Crystal record: MgV2C2 (P4mm)

MgV2C2 was derived from CaV2C2 (P4mm; itself a randomly generated crystal) by replacing Ca by Mg.

PBE: plane-wave DFT (VASP), gave the structure
PET-OMat-S: machine-learned potential, relaxed for itself

Computing times, on virtual CPUs of a shared server
Method | k-points | One run
PBE (VASP) | 9×9×6 | 70 s on 1 CPU
PET-OMat-S | n/a | under 1 s on 1 CPU
One run is the wall time to compute the 5-atom cell from scratch, at fixed geometry with those k-points, plus any analysis of its bands, orbitals and charges, which differs between methods.

The density of states is a broadened average over interpolated bands, and can be 20% or more from the value at the Fermi level itself. The formation energy's elemental references include diamond-cubic C.

The crystal is tetragonal (P4mm). Its primitive cell in extended XYZ format, in Å:
5
Lattice="3.7968 0 0 0 3.7968 0 0 0 4.9933" pbc="T T T"
C 0 0 0.893
C 1.898 1.898 4.644
Mg 1.898 1.898 2.503
V 0 1.898 0.264
V 1.898 0 0.264

At 0 K, PET-OMat-S finds no imaginary vibration in a supercell of 40 atoms.

Property | PBE | PET-OMat-S
Formation energy (eV/atom) | −0.014 | 0.000
Volume per atom (Å³) | 14.40 | 14.34
Bulk modulus (GPa) | n/a | 92
Density of states at E_F (states/eV per atom) | 0.56 | n/a

It has no band gap in PBE, and the states at the Fermi level are mainly V d.